Computed properties of SnY4S7 (P-3m1)

SnY4S7 was modelled from SnBi4S7 (P-3m1; itself a constructed crystal) by replacing Bi by Y.

We optimised the atoms and lattice with plane-wave r2SCAN+rVV10 in VASP, keeping the symmetry. We then ran the hybrid HSE06 (VASP) and GLLB-SC (GPAW) on the result. For comparison we relaxed it with rev-vdW-DF2 (VASP).

Computing times, on virtual CPUs of a shared Intel Xeon server
Method | k-points | One run
r2SCAN+rVV10 (VASP) | 8×8×1 | not given
rev-vdW-DF2 (VASP) | 8×8×1 | not given
GLLB-SC (GPAW) | 8×8×1 | 2.4 min on 2 CPUs
SCAN+rVV10 (VASP) | 8×8×1 | not given
M06-HF (VASP) | 4×4×1 | not given
HSE06 (VASP) | 4×4×1 | not given
One run is the wall time to compute the 12-atom cell from scratch, at fixed geometry with those k-points, plus any analysis of its bands, orbitals and charges, which differs between methods.

The formation energy's elemental references include the S8 molecule.

Property | r2SCAN+rVV10 | HSE06 | rev-vdW-DF2 | GLLB-SC
Band gap (eV) | 1.73 | 2.07 | 1.49 | 2.57
Formation energy (eV/atom) | −2.050 | n/a | −1.901 | n/a
Volume per atom (Å³) | 25.24 | n/a | 25.05 | n/a
Harmonic-mean electron mass (m_e) | 0.452 | n/a | 0.430 | 0.489
Harmonic-mean hole mass (m_e) | 1.36 | n/a | 1.22 | 1.64

In r2SCAN+rVV10 the gap is nearly direct; the valence edge is mainly S p; the conduction edge is mainly Sn p and S s. M06-HF typically makes a semiconductor's gap 4.5 eV too wide. The hybrid M06-HF in the program VASP disagrees on the band gap, giving 5.96 eV.

The crystal is trigonal (P-3m1). Its primitive cell in fractional coordinates:
a, b, c = 4.018, 4.018, 21.663 Å; α, β, γ = 90°, 90°, 120°
S 0 0 0.5
S 0 0 0.2189
S 0 0 0.7811
S 0.3333 0.6667 0.6384
S 0.6667 0.3333 0.3616
S 0.3333 0.6667 0.9193
S 0.6667 0.3333 0.0807
Sn 0 0 0
Y 0.3333 0.6667 0.1629
Y 0.6667 0.3333 0.8371
Y 0.3333 0.6667 0.4178
Y 0.6667 0.3333 0.5822

Y has 6 S at 2.62 to 2.93 Å; Sn has 6 S at 2.90 Å.